Relaxed surfaces of CsMnSe2 (P6222)

Miller indices refer to the conventional cell with roughly a = 6.8 Å, c = 9.4 Å. A slab's termination, or an adsorbate's site, needn't be the most stable one. Unless it was free, the lattice is the bulk crystal's, which may come from another functional.

A (10-13) slab (12 Cs, 12 Mn and 24 Se atoms), relaxed in r2SCAN+rVV10 with the first 18 atoms held:
48
Lattice="6.9313 0 0 -3.4656 20.2515 0 0 0 27.0129" pbc="T T F"
Se 3.466 4.773 11.794
Mn 3.466 2.439 12.335
Mn 0 9.189 12.336
Cs -1.733 12.565 12.335
Mn 3.466 15.94 12.335
Cs -1.733 19.315 12.335
Se 0 6.855 12.877
Se 5.039 0.909 13.293
Se 1.893 14.408 13.296
Cs 3.466 8.471 13.717
Se 1.893 2.533 14.137
Se -1.893 16.032 14.141
Se 0 10.086 14.557
Mn 3.466 1.002 15.098
Cs 5.198 4.377 15.098
Mn 0 7.753 15.098
Mn 3.466 14.502 15.099
Cs 1.733 17.878 15.098
Se 3.377 17.622 7.426
Cs -0.058 18.592 8.191
Se 5.015 5.276 8.424
Se -1.357 12.273 8.499
Cs 2.165 13.726 9.145
Cs 2.003 7.358 9.406
Mn 3.395 17.188 9.627
Mn 3.864 3.805 9.68
Mn -0.364 10.686 9.746
Se 3.303 1.524 10.086
Se 5.31 8.893 10.571
Se -1.829 15.889 10.556
Cs 0.085 3.429 11.127
Se 1.536 10.66 11.199
Se 1.885 17.52 11.398
Se 3.366 12.117 15.437
Se -1.6 19.708 15.955
Se 1.508 6.288 16.273
Se 5.275 8.085 16.807
Se 4.993 1.167 16.914
Mn 4.376 12.916 17.401
Se 3.812 15.23 17.364
Mn -0.423 6.309 17.698
Mn 0.02 19.754 17.677
Cs 1.836 9.835 17.927
Cs 1.676 2.909 18.059
Cs 0.421 14.903 18.744
Se 5.312 4.752 18.794
Se -1.45 11.552 18.814
Se 0.113 18.343 19.403
